Relaxed structures from a DFT study of the reaction Si2H6(g) → SiH3* + SiH3* (dissociative adsorption; the two halves go to facing atoms of two dimer rows) at whichever two nearby dimer atoms give the lowest path (bare Si and bare Si) on clean Si(001)-2×1, strained by −1.5% in its plane

They can include metastable forms and reference structures, such as a clean host or a free molecule. Learned potentials proposed many of the starting structures, and made any amorphous part.

A slab (H38Si114), relaxed in r2SCAN+rVV10 with the first 64 atoms held:
152
Lattice="15.1441 0 0 0 15.1441 0 0 0 27.5" pbc="T T F"
H 1.893 0.771 6
H 5.679 0.771 6
H 9.465 0.771 6
H 13.251 0.771 6
H 1.893 3.015 6
H 5.679 3.015 6
H 9.465 3.015 6
H 13.251 3.015 6
H 1.893 4.557 6
H 5.679 4.557 6
H 9.465 4.557 6
H 13.251 4.557 6
H 1.893 6.801 6
H 5.679 6.801 6
H 9.465 6.801 6
H 13.251 6.801 6
H 1.893 8.343 6
H 5.679 8.343 6
H 9.465 8.343 6
H 13.251 8.343 6
H 1.893 10.587 6
H 5.679 10.587 6
H 9.465 10.587 6
H 13.251 10.587 6
H 1.893 12.129 6
H 5.679 12.129 6
H 9.465 12.129 6
H 13.251 12.129 6
H 1.893 14.373 6
H 5.679 14.373 6
H 9.465 14.373 6
H 13.251 14.373 6
Si 1.893 1.893 6.98
Si 5.679 1.893 6.98
Si 9.465 1.893 6.98
Si 13.251 1.893 6.98
Si 1.893 5.679 6.98
Si 5.679 5.679 6.98
Si 9.465 5.679 6.98
Si 13.251 5.679 6.98
Si 1.893 9.465 6.98
Si 5.679 9.465 6.98
Si 9.465 9.465 6.98
Si 13.251 9.465 6.98
Si 1.893 13.251 6.98
Si 5.679 13.251 6.98
Si 9.465 13.251 6.98
Si 13.251 13.251 6.98
Si 0 1.893 8.354
Si 3.786 1.893 8.354
Si 7.572 1.893 8.354
Si 11.358 1.893 8.354
Si 0 5.679 8.354
Si 3.786 5.679 8.354
Si 7.572 5.679 8.354
Si 11.358 5.679 8.354
Si 0 9.465 8.354
Si 3.786 9.465 8.354
Si 7.572 9.465 8.354
Si 11.358 9.465 8.354
Si 0 13.251 8.354
Si 3.786 13.251 8.354
Si 7.572 13.251 8.354
Si 11.358 13.251 8.354
Si 3.845 -0.001 9.727
Si 7.553 0 9.727
Si 11.422 0 9.727
Si 15.126 0.002 9.724
Si 3.802 3.786 9.725
Si 7.507 3.786 9.725
Si 11.376 3.786 9.727
Si 15.082 3.786 9.728
Si 3.846 7.572 9.727
Si 7.554 7.572 9.725
Si 11.425 7.571 9.725
Si 15.129 7.571 9.725
Si 3.802 11.358 9.724
Si 7.508 11.358 9.723
Si 11.379 11.359 9.724
Si 15.08 11.358 9.723
Si 1.915 0 11.005
Si 9.492 0.001 11.003
Si 1.867 3.787 11.006
Si 9.436 3.787 11.001
Si 1.918 7.574 11.007
Si 9.495 7.57 10.999
Si 1.864 11.358 10.998
Si 9.439 11.361 10.995
Si 13.282 0 11.194
Si 5.648 3.785 11.193
Si 13.222 3.786 11.196
Si 5.707 7.572 11.192
Si 13.284 7.57 11.193
Si 5.649 11.359 11.19
Si 13.223 11.358 11.193
Si 5.705 15.142 11.195
Si 9.465 1.894 12.348
Si 9.465 5.68 12.348
Si 1.894 9.468 12.345
Si 9.473 9.468 12.336
Si 9.465 13.249 12.346
Si 1.89 13.25 12.342
Si 1.895 1.893 12.351
Si 1.896 5.68 12.352
Si 5.676 1.892 12.612
Si 13.255 1.893 12.616
Si 5.677 5.679 12.612
Si 13.254 5.679 12.617
Si 5.676 9.467 12.608
Si 13.265 9.463 12.609
Si 5.672 13.248 12.614
Si 13.263 13.251 12.611
Si 3.691 1.778 13.895
Si 11.262 1.783 13.891
Si 0.101 2.001 13.895
Si 7.665 2.006 13.889
Si 0.1 5.568 13.896
Si 7.665 5.563 13.889
Si 3.694 5.794 13.897
Si 11.261 5.792 13.893
Si 11.272 9.346 13.879
Si 3.677 9.369 13.87
Si 0.105 9.592 13.893
Si 7.674 9.575 13.868
Si 0.104 13.121 13.895
Si 7.664 13.139 13.886
Si 3.668 13.351 13.868
Si 11.269 13.368 13.881
Si 8.556 0 14.626
Si 2.804 3.787 14.635
Si 10.364 3.787 14.631
Si 0.989 7.581 14.619
Si 8.555 7.571 14.622
Si 10.395 11.356 14.612
Si 0.992 15.132 14.621
Si 2.871 11.359 14.788
Si 10.77 -0.001 15.383
Si 0.59 3.784 15.389
Si 8.148 3.785 15.391
Si 3.202 7.591 15.372
Si 10.768 7.576 15.386
Si 8.18 11.35 15.362
Si 0.562 11.356 15.43
Si 3.206 15.129 15.375
H 6.208 8.882 16.54
H 3.494 11.229 16.458
H 5.472 12.616 16.496
Si 4.743 11.614 17.303
Si 5.85 9.607 17.784
H 4.123 12.254 18.489
H 4.931 8.782 18.606
H 7.066 9.936 18.566

A slab (H38Si114), relaxed in r2SCAN+rVV10 with the first 64 atoms held:
152
Lattice="15.1441 0 0 0 15.1441 0 0 0 27.5" pbc="T T F"
H 1.893 0.771 6
H 5.679 0.771 6
H 9.465 0.771 6
H 13.251 0.771 6
H 1.893 3.015 6
H 5.679 3.015 6
H 9.465 3.015 6
H 13.251 3.015 6
H 1.893 4.557 6
H 5.679 4.557 6
H 9.465 4.557 6
H 13.251 4.557 6
H 1.893 6.801 6
H 5.679 6.801 6
H 9.465 6.801 6
H 13.251 6.801 6
H 1.893 8.343 6
H 5.679 8.343 6
H 9.465 8.343 6
H 13.251 8.343 6
H 1.893 10.587 6
H 5.679 10.587 6
H 9.465 10.587 6
H 13.251 10.587 6
H 1.893 12.129 6
H 5.679 12.129 6
H 9.465 12.129 6
H 13.251 12.129 6
H 1.893 14.373 6
H 5.679 14.373 6
H 9.465 14.373 6
H 13.251 14.373 6
Si 1.893 1.893 6.98
Si 5.679 1.893 6.98
Si 9.465 1.893 6.98
Si 13.251 1.893 6.98
Si 1.893 5.679 6.98
Si 5.679 5.679 6.98
Si 9.465 5.679 6.98
Si 13.251 5.679 6.98
Si 1.893 9.465 6.98
Si 5.679 9.465 6.98
Si 9.465 9.465 6.98
Si 13.251 9.465 6.98
Si 1.893 13.251 6.98
Si 5.679 13.251 6.98
Si 9.465 13.251 6.98
Si 13.251 13.251 6.98
Si 0 1.893 8.354
Si 3.786 1.893 8.354
Si 7.572 1.893 8.354
Si 11.358 1.893 8.354
Si 0 5.679 8.354
Si 3.786 5.679 8.354
Si 7.572 5.679 8.354
Si 11.358 5.679 8.354
Si 0 9.465 8.354
Si 3.786 9.465 8.354
Si 7.572 9.465 8.354
Si 11.358 9.465 8.354
Si 0 13.251 8.354
Si 3.786 13.251 8.354
Si 7.572 13.251 8.354
Si 11.358 13.251 8.354
Si 3.848 0 9.726
Si 7.554 0 9.725
Si 11.419 0 9.727
Si 15.125 0 9.725
Si 3.803 3.786 9.725
Si 7.511 3.787 9.728
Si 11.374 3.785 9.726
Si 15.079 3.786 9.726
Si 3.849 7.572 9.725
Si 7.556 7.572 9.725
Si 11.423 7.571 9.724
Si 15.127 7.572 9.726
Si 3.805 11.358 9.725
Si 7.513 11.358 9.728
Si 11.379 11.36 9.723
Si 15.082 11.358 9.726
Si 1.918 0 11.002
Si 9.489 -0.001 11.007
Si 1.865 3.787 11.002
Si 9.44 3.788 11.009
Si 1.921 7.572 11.003
Si 9.495 7.57 10.999
Si 1.867 11.356 11.003
Si 9.446 11.358 11.002
Si 5.708 0 11.192
Si 13.279 0.002 11.194
Si 5.649 3.787 11.193
Si 13.219 3.786 11.194
Si 5.708 7.572 11.191
Si 13.281 7.571 11.193
Si 5.652 11.356 11.193
Si 13.222 11.358 11.193
Si 1.891 1.894 12.347
Si 1.892 5.679 12.348
Si 9.465 5.682 12.349
Si 9.475 9.466 12.336
Si 1.892 13.251 12.346
Si 9.46 1.892 12.351
Si 1.896 9.464 12.351
Si 9.463 13.248 12.351
Si 5.677 1.893 12.611
Si 13.246 1.894 12.614
Si 5.68 5.681 12.612
Si 13.241 5.679 12.613
Si 5.683 9.463 12.611
Si 13.245 9.465 12.609
Si 5.677 13.251 12.61
Si 13.249 13.253 12.612
Si 3.688 1.781 13.89
Si 11.255 1.789 13.893
Si 0.094 2.004 13.89
Si 7.662 2.006 13.894
Si 0.089 5.561 13.886
Si 7.679 5.579 13.873
Si 3.69 5.788 13.889
Si 11.255 5.806 13.897
Si 11.26 9.341 13.891
Si 3.695 9.353 13.893
Si 0.091 9.577 13.886
Si 7.693 9.563 13.852
Si 0.096 13.139 13.889
Si 7.663 13.141 13.891
Si 3.689 13.364 13.889
Si 11.261 13.367 13.893
Si 0.989 -0.001 14.631
Si 8.556 0.002 14.633
Si 2.795 3.785 14.631
Si 10.362 3.8 14.624
Si 0.975 7.568 14.624
Si 2.8 11.358 14.63
Si 10.381 11.352 14.619
Si 8.483 7.573 14.785
Si 3.207 -0.001 15.391
Si 10.773 0.004 15.391
Si 0.578 3.785 15.39
Si 8.145 3.8 15.375
Si 3.189 7.568 15.38
Si 10.792 7.576 15.424
Si 8.159 11.344 15.357
Si 0.582 11.356 15.387
H 7.749 7.473 16.398
H 5.904 9.024 16.599
Si 6.889 8.281 17.415
H 9.68 9.677 18.003
H 6.23 7.166 18.137
Si 8.383 9.548 18.705
H 7.776 10.873 18.965
H 8.58 8.819 19.985

A slab (H38Si114), relaxed in r2SCAN+rVV10 with the first 64 atoms held:
152
Lattice="15.1441 0 0 0 15.1441 0 0 0 27.5" pbc="T T F"
H 1.893 0.771 6
H 5.679 0.771 6
H 9.465 0.771 6
H 13.251 0.771 6
H 1.893 3.015 6
H 5.679 3.015 6
H 9.465 3.015 6
H 13.251 3.015 6
H 1.893 4.557 6
H 5.679 4.557 6
H 9.465 4.557 6
H 13.251 4.557 6
H 1.893 6.801 6
H 5.679 6.801 6
H 9.465 6.801 6
H 13.251 6.801 6
H 1.893 8.343 6
H 5.679 8.343 6
H 9.465 8.343 6
H 13.251 8.343 6
H 1.893 10.587 6
H 5.679 10.587 6
H 9.465 10.587 6
H 13.251 10.587 6
H 1.893 12.129 6
H 5.679 12.129 6
H 9.465 12.129 6
H 13.251 12.129 6
H 1.893 14.373 6
H 5.679 14.373 6
H 9.465 14.373 6
H 13.251 14.373 6
Si 1.893 1.893 6.98
Si 5.679 1.893 6.98
Si 9.465 1.893 6.98
Si 13.251 1.893 6.98
Si 1.893 5.679 6.98
Si 5.679 5.679 6.98
Si 9.465 5.679 6.98
Si 13.251 5.679 6.98
Si 1.893 9.465 6.98
Si 5.679 9.465 6.98
Si 9.465 9.465 6.98
Si 13.251 9.465 6.98
Si 1.893 13.251 6.98
Si 5.679 13.251 6.98
Si 9.465 13.251 6.98
Si 13.251 13.251 6.98
Si 0 1.893 8.354
Si 3.786 1.893 8.354
Si 7.572 1.893 8.354
Si 11.358 1.893 8.354
Si 0 5.679 8.354
Si 3.786 5.679 8.354
Si 7.572 5.679 8.354
Si 11.358 5.679 8.354
Si 0 9.465 8.354
Si 3.786 9.465 8.354
Si 7.572 9.465 8.354
Si 11.358 9.465 8.354
Si 0 13.251 8.354
Si 3.786 13.251 8.354
Si 7.572 13.251 8.354
Si 11.358 13.251 8.354
Si 3.848 -0.001 9.724
Si 7.554 0 9.725
Si 11.42 -0.001 9.726
Si 15.125 0 9.725
Si 3.804 3.786 9.726
Si 7.512 3.787 9.728
Si 11.376 3.786 9.726
Si 15.079 3.787 9.726
Si 3.85 7.572 9.724
Si 7.557 7.571 9.726
Si 11.423 7.571 9.724
Si 15.127 7.572 9.726
Si 3.804 11.358 9.725
Si 7.511 11.358 9.726
Si 11.377 11.36 9.724
Si 15.08 11.359 9.725
Si 1.919 0.001 11.001
Si 1.865 3.787 11.002
Si 9.442 3.788 11.006
Si 1.922 7.572 11.001
Si 9.496 7.566 11.001
Si 1.865 11.358 11.001
Si 9.441 11.36 11.002
Si 9.49 15.141 11.003
Si 13.279 0.001 11.194
Si 5.651 3.787 11.194
Si 13.22 3.79 11.196
Si 5.708 7.571 11.192
Si 13.281 7.572 11.194
Si 5.65 11.358 11.193
Si 13.221 11.36 11.193
Si 5.707 15.141 11.191
Si 1.89 1.894 12.347
Si 9.463 1.891 12.345
Si 1.893 5.68 12.348
Si 1.893 9.464 12.347
Si 9.47 9.464 12.335
Si 1.89 13.251 12.345
Si 9.467 5.677 12.353
Si 9.462 13.25 12.353
Si 5.674 1.89 12.607
Si 13.247 1.895 12.612
Si 5.682 5.68 12.615
Si 13.242 5.683 12.618
Si 5.68 9.463 12.609
Si 13.247 9.467 12.609
Si 5.678 13.25 12.614
Si 13.246 13.253 12.614
Si 3.687 1.781 13.888
Si 11.256 1.789 13.889
Si 0.093 2.006 13.889
Si 7.662 1.995 13.88
Si 0.094 5.568 13.889
Si 7.682 5.57 13.875
Si 3.692 5.794 13.89
Si 11.257 5.811 13.907
Si 3.692 9.355 13.888
Si 11.256 9.353 13.882
Si 0.094 9.577 13.888
Si 7.687 9.567 13.854
Si 0.094 13.138 13.889
Si 7.664 13.129 13.898
Si 3.687 13.367 13.888
Si 11.258 13.369 13.896
Si 0.985 0 14.628
Si 2.798 3.788 14.627
Si 10.366 3.798 14.623
Si 0.985 7.573 14.633
Si 2.797 11.36 14.626
Si 10.366 11.358 14.619
Si 8.557 15.137 14.631
Si 8.478 7.573 14.782
Si 3.2 0.002 15.388
Si 10.771 0.009 15.39
Si 0.583 3.787 15.387
Si 8.144 3.776 15.37
Si 3.205 7.575 15.389
Si 10.786 7.595 15.417
Si 8.152 11.333 15.374
Si 0.583 11.357 15.386
H 7.625 7.826 16.311
H 6.214 6.043 17.082
H 10.029 5.344 17.557
Si 7.256 6.975 17.564
H 6.655 8.039 18.407
Si 9.169 6.041 18.536
H 9.911 7.133 19.211
H 8.667 5.078 19.551

A slab (H40Si114), relaxed in r2SCAN+rVV10 with the first 64 atoms held:
154
Lattice="15.1441 0 0 0 15.1441 0 0 0 27.5" pbc="T T F"
H 1.893 0.771 6
H 5.679 0.771 6
H 9.465 0.771 6
H 13.251 0.771 6
H 1.893 3.015 6
H 5.679 3.015 6
H 9.465 3.015 6
H 13.251 3.015 6
H 1.893 4.557 6
H 5.679 4.557 6
H 9.465 4.557 6
H 13.251 4.557 6
H 1.893 6.801 6
H 5.679 6.801 6
H 9.465 6.801 6
H 13.251 6.801 6
H 1.893 8.343 6
H 5.679 8.343 6
H 9.465 8.343 6
H 13.251 8.343 6
H 1.893 10.587 6
H 5.679 10.587 6
H 9.465 10.587 6
H 13.251 10.587 6
H 1.893 12.129 6
H 5.679 12.129 6
H 9.465 12.129 6
H 13.251 12.129 6
H 1.893 14.373 6
H 5.679 14.373 6
H 9.465 14.373 6
H 13.251 14.373 6
Si 1.893 1.893 6.98
Si 5.679 1.893 6.98
Si 9.465 1.893 6.98
Si 13.251 1.893 6.98
Si 1.893 5.679 6.98
Si 5.679 5.679 6.98
Si 9.465 5.679 6.98
Si 13.251 5.679 6.98
Si 1.893 9.465 6.98
Si 5.679 9.465 6.98
Si 9.465 9.465 6.98
Si 13.251 9.465 6.98
Si 1.893 13.251 6.98
Si 5.679 13.251 6.98
Si 9.465 13.251 6.98
Si 13.251 13.251 6.98
Si 0 1.893 8.354
Si 3.786 1.893 8.354
Si 7.572 1.893 8.354
Si 11.358 1.893 8.354
Si 0 5.679 8.354
Si 3.786 5.679 8.354
Si 7.572 5.679 8.354
Si 11.358 5.679 8.354
Si 0 9.465 8.354
Si 3.786 9.465 8.354
Si 7.572 9.465 8.354
Si 11.358 9.465 8.354
Si 0 13.251 8.354
Si 3.786 13.251 8.354
Si 7.572 13.251 8.354
Si 11.358 13.251 8.354
Si 3.85 -0.001 9.726
Si 7.556 0 9.731
Si 11.422 -0.001 9.726
Si 15.128 0 9.731
Si 3.809 3.785 9.727
Si 7.519 3.785 9.729
Si 11.382 3.783 9.722
Si 15.098 3.785 9.729
Si 3.843 7.573 9.722
Si 7.54 7.572 9.719
Si 11.413 7.573 9.721
Si 15.115 7.571 9.719
Si 3.806 11.359 9.728
Si 7.516 11.36 9.729
Si 11.37 11.359 9.727
Si 15.086 11.362 9.723
Si 1.925 0.003 11.008
Si 1.882 3.796 11.02
Si 9.452 3.782 11.007
Si 1.91 7.571 10.987
Si 9.479 7.573 10.985
Si 9.439 11.349 11.02
Si 1.869 11.363 11.007
Si 9.497 15.14 11.008
Si 5.705 -0.001 11.199
Si 13.277 0 11.199
Si 5.656 3.785 11.193
Si 13.231 3.776 11.181
Si 5.695 7.573 11.194
Si 13.267 7.571 11.187
Si 5.655 11.36 11.194
Si 13.224 11.368 11.181
Si 1.872 5.697 12.35
Si 9.438 5.685 12.322
Si 9.412 9.445 12.347
Si 1.841 9.461 12.322
Si 1.896 1.895 12.358
Si 9.466 1.889 12.356
Si 9.46 13.248 12.361
Si 1.888 13.255 12.358
Si 5.673 1.893 12.617
Si 13.246 1.893 12.618
Si 5.699 5.678 12.611
Si 13.272 5.664 12.59
Si 5.693 9.469 12.612
Si 13.262 9.478 12.589
Si 5.671 13.251 12.621
Si 13.243 13.251 12.619
Si 11.263 5.708 13.822
Si 3.663 9.434 13.815
Si 11.255 9.433 13.822
Si 3.69 1.781 13.911
Si 11.26 1.771 13.91
Si 0.093 1.996 13.894
Si 7.663 1.993 13.891
Si 0.108 5.61 13.876
Si 7.699 5.611 13.87
Si 3.696 5.733 13.869
Si 0.098 9.536 13.873
Si 7.673 9.515 13.915
Si 0.087 13.144 13.899
Si 7.659 13.14 13.902
Si 3.684 13.378 13.91
Si 11.257 13.371 13.911
Si 2.751 3.763 14.647
Si 10.314 3.752 14.634
Si 2.738 11.396 14.632
Si 10.313 11.39 14.637
Si 0.988 15.141 14.642
Si 8.557 15.139 14.644
Si 8.208 7.549 15.1
Si 0.601 7.573 15.051
Si 2.997 7.598 15.121
Si 10.601 7.571 15.083
Si 3.203 0.006 15.409
Si 10.773 -0.001 15.41
Si 0.541 3.802 15.362
Si 8.105 3.798 15.36
Si 0.534 11.34 15.366
Si 8.111 11.341 15.378
H 0.082 7.576 16.452
H 11.193 7.573 16.452
Si 3.665 7.995 17.327
Si 7.653 7.237 17.358
H 4.966 8.709 17.352
H 6.383 6.479 17.487
H 2.632 8.898 17.897
H 8.739 6.433 17.975
H 3.745 6.758 18.144
H 7.539 8.526 18.085

A slab (H38Si114), relaxed in r2SCAN+rVV10 with the first 64 atoms held:
152
Lattice="15.1441 0 0 0 15.1441 0 0 0 27.5" pbc="T T F"
H 1.893 0.771 6
H 5.679 0.771 6
H 9.465 0.771 6
H 13.251 0.771 6
H 1.893 3.015 6
H 5.679 3.015 6
H 9.465 3.015 6
H 13.251 3.015 6
H 1.893 4.557 6
H 5.679 4.557 6
H 9.465 4.557 6
H 13.251 4.557 6
H 1.893 6.801 6
H 5.679 6.801 6
H 9.465 6.801 6
H 13.251 6.801 6
H 1.893 8.343 6
H 5.679 8.343 6
H 9.465 8.343 6
H 13.251 8.343 6
H 1.893 10.587 6
H 5.679 10.587 6
H 9.465 10.587 6
H 13.251 10.587 6
H 1.893 12.129 6
H 5.679 12.129 6
H 9.465 12.129 6
H 13.251 12.129 6
H 1.893 14.373 6
H 5.679 14.373 6
H 9.465 14.373 6
H 13.251 14.373 6
Si 1.893 1.893 6.98
Si 5.679 1.893 6.98
Si 9.465 1.893 6.98
Si 13.251 1.893 6.98
Si 1.893 5.679 6.98
Si 5.679 5.679 6.98
Si 9.465 5.679 6.98
Si 13.251 5.679 6.98
Si 1.893 9.465 6.98
Si 5.679 9.465 6.98
Si 9.465 9.465 6.98
Si 13.251 9.465 6.98
Si 1.893 13.251 6.98
Si 5.679 13.251 6.98
Si 9.465 13.251 6.98
Si 13.251 13.251 6.98
Si 0 1.893 8.354
Si 3.786 1.893 8.354
Si 7.572 1.893 8.354
Si 11.358 1.893 8.354
Si 0 5.679 8.354
Si 3.786 5.679 8.354
Si 7.572 5.679 8.354
Si 11.358 5.679 8.354
Si 0 9.465 8.354
Si 3.786 9.465 8.354
Si 7.572 9.465 8.354
Si 11.358 9.465 8.354
Si 0 13.251 8.354
Si 3.786 13.251 8.354
Si 7.572 13.251 8.354
Si 11.358 13.251 8.354
Si 3.849 0 9.725
Si 7.553 0 9.728
Si 11.42 -0.001 9.725
Si 15.128 0 9.729
Si 3.809 3.785 9.725
Si 7.518 3.785 9.726
Si 11.378 3.783 9.722
Si 15.1 3.785 9.728
Si 3.842 7.572 9.727
Si 7.548 7.572 9.726
Si 11.412 7.573 9.723
Si 15.118 7.571 9.72
Si 3.807 11.36 9.726
Si 7.516 11.36 9.726
Si 11.367 11.358 9.727
Si 15.089 11.362 9.723
Si 1.924 0.003 11.006
Si 1.883 3.796 11.019
Si 9.448 3.785 11.008
Si 1.907 7.572 10.997
Si 9.485 7.573 11.003
Si 9.436 11.345 11.021
Si 1.871 11.364 11.007
Si 9.492 15.14 11.004
Si 5.704 0 11.198
Si 13.276 -0.001 11.195
Si 5.656 3.783 11.189
Si 13.231 3.773 11.177
Si 5.698 7.573 11.197
Si 13.269 7.572 11.185
Si 5.656 11.362 11.19
Si 13.224 11.371 11.177
Si 9.437 5.682 12.339
Si 1.843 9.463 12.329
Si 1.893 1.895 12.353
Si 9.461 1.888 12.351
Si 1.873 5.696 12.358
Si 9.411 9.448 12.364
Si 9.456 13.249 12.354
Si 1.888 13.256 12.356
Si 5.673 1.893 12.617
Si 13.245 1.892 12.613
Si 5.7 5.671 12.609
Si 13.275 5.663 12.582
Si 5.696 9.474 12.609
Si 13.266 9.481 12.582
Si 5.671 13.251 12.62
Si 13.241 13.251 12.615
Si 11.28 5.703 13.831
Si 3.67 9.438 13.814
Si 11.273 9.445 13.833
Si 3.685 1.777 13.905
Si 11.257 1.771 13.898
Si 0.092 1.994 13.889
Si 7.663 1.996 13.892
Si 0.099 5.593 13.879
Si 7.691 5.605 13.878
Si 3.701 5.727 13.869
Si 7.665 9.52 13.924
Si 0.091 9.551 13.875
Si 0.085 13.144 13.893
Si 7.659 13.139 13.899
Si 3.684 13.377 13.908
Si 11.252 13.372 13.9
Si 2.751 3.759 14.644
Si 10.322 3.753 14.634
Si 2.739 11.397 14.631
Si 10.315 11.392 14.642
Si 0.983 15.14 14.637
Si 8.557 15.14 14.638
Si 0.621 7.572 14.988
Si 10.573 7.573 15.02
Si 8.185 7.548 15.104
Si 3 7.597 15.114
Si 3.197 0.005 15.405
Si 10.772 0.001 15.399
Si 0.541 3.791 15.366
Si 8.114 3.796 15.366
Si 0.533 11.349 15.37
Si 8.109 11.346 15.385
Si 3.704 8 17.306
H 5.024 8.683 17.295
Si 7.695 7.239 17.379
H 6.436 6.471 17.55
H 2.704 8.936 17.883
H 8.808 6.45 17.967
H 3.772 6.772 18.136
H 7.59 8.536 18.095

A slab (H38Si114), relaxed in r2SCAN+rVV10 with the first 64 atoms held:
152
Lattice="15.1441 0 0 0 15.1441 0 0 0 27.5" pbc="T T F"
H 1.893 0.771 6
H 5.679 0.771 6
H 9.465 0.771 6
H 13.251 0.771 6
H 1.893 3.015 6
H 5.679 3.015 6
H 9.465 3.015 6
H 13.251 3.015 6
H 1.893 4.557 6
H 5.679 4.557 6
H 9.465 4.557 6
H 13.251 4.557 6
H 1.893 6.801 6
H 5.679 6.801 6
H 9.465 6.801 6
H 13.251 6.801 6
H 1.893 8.343 6
H 5.679 8.343 6
H 9.465 8.343 6
H 13.251 8.343 6
H 1.893 10.587 6
H 5.679 10.587 6
H 9.465 10.587 6
H 13.251 10.587 6
H 1.893 12.129 6
H 5.679 12.129 6
H 9.465 12.129 6
H 13.251 12.129 6
H 1.893 14.373 6
H 5.679 14.373 6
H 9.465 14.373 6
H 13.251 14.373 6
Si 1.893 1.893 6.98
Si 5.679 1.893 6.98
Si 9.465 1.893 6.98
Si 13.251 1.893 6.98
Si 1.893 5.679 6.98
Si 5.679 5.679 6.98
Si 9.465 5.679 6.98
Si 13.251 5.679 6.98
Si 1.893 9.465 6.98
Si 5.679 9.465 6.98
Si 9.465 9.465 6.98
Si 13.251 9.465 6.98
Si 1.893 13.251 6.98
Si 5.679 13.251 6.98
Si 9.465 13.251 6.98
Si 13.251 13.251 6.98
Si 0 1.893 8.354
Si 3.786 1.893 8.354
Si 7.572 1.893 8.354
Si 11.358 1.893 8.354
Si 0 5.679 8.354
Si 3.786 5.679 8.354
Si 7.572 5.679 8.354
Si 11.358 5.679 8.354
Si 0 9.465 8.354
Si 3.786 9.465 8.354
Si 7.572 9.465 8.354
Si 11.358 9.465 8.354
Si 0 13.251 8.354
Si 3.786 13.251 8.354
Si 7.572 13.251 8.354
Si 11.358 13.251 8.354
Si 3.85 0 9.726
Si 7.557 0 9.728
Si 11.422 -0.001 9.726
Si 15.125 0 9.728
Si 3.807 3.786 9.727
Si 7.513 3.786 9.73
Si 11.372 3.785 9.726
Si 15.084 3.784 9.723
Si 3.848 7.572 9.726
Si 7.542 7.572 9.719
Si 11.417 7.571 9.72
Si 15.129 7.572 9.725
Si 3.808 11.358 9.727
Si 7.513 11.359 9.729
Si 11.375 11.36 9.724
Si 15.085 11.36 9.723
Si 1.921 0 11.003
Si 1.867 3.785 11.001
Si 9.441 3.789 11.015
Si 1.921 7.572 11.005
Si 9.482 7.571 10.982
Si 1.868 11.357 11.002
Si 9.443 11.36 11.009
Si 9.496 15.143 11.007
Si 5.708 -0.001 11.194
Si 13.278 0 11.199
Si 5.652 3.789 11.198
Si 13.224 3.778 11.186
Si 5.702 7.572 11.198
Si 13.276 7.572 11.185
Si 5.653 11.355 11.198
Si 13.225 11.367 11.185
Si 1.891 1.893 12.348
Si 1.891 5.677 12.348
Si 9.424 5.693 12.336
Si 9.429 9.455 12.321
Si 1.891 13.25 12.347
Si 9.464 1.89 12.356
Si 1.894 9.466 12.351
Si 9.464 13.252 12.36
Si 5.676 1.892 12.613
Si 13.246 1.894 12.619
Si 5.685 5.679 12.623
Si 13.262 5.674 12.595
Si 5.686 9.465 12.62
Si 13.264 9.471 12.593
Si 5.676 13.251 12.615
Si 13.246 13.251 12.621
Si 11.253 5.721 13.831
Si 11.25 9.429 13.82
Si 3.687 1.782 13.892
Si 11.258 1.773 13.906
Si 0.095 2.004 13.891
Si 7.663 1.995 13.894
Si 0.095 5.56 13.89
Si 7.684 5.627 13.891
Si 3.689 5.791 13.89
Si 3.692 9.353 13.893
Si 7.692 9.522 13.874
Si 0.095 9.581 13.89
Si 0.096 13.136 13.892
Si 7.662 13.142 13.9
Si 3.686 13.364 13.892
Si 11.259 13.374 13.911
Si 2.795 3.788 14.632
Si 10.319 3.756 14.633
Si 0.977 7.57 14.627
Si 2.796 11.357 14.633
Si 10.32 11.391 14.637
Si 0.987 15.142 14.631
Si 8.559 15.141 14.645
Si 8.198 7.58 15.1
Si 10.599 7.578 15.113
Si 3.201 0.001 15.39
Si 10.776 0.003 15.41
Si 0.578 3.783 15.393
Si 8.115 3.802 15.357
Si 3.19 7.572 15.385
Si 8.114 11.332 15.361
Si 0.579 11.357 15.394
H 13.153 7.536 16.926
Si 11.689 7.632 17.178
Si 7.356 7.692 17.286
H 6.057 8.413 17.274
H 7.154 6.326 17.834
H 11.404 8.915 17.871
H 11.271 6.496 18.038
H 8.309 8.423 18.162
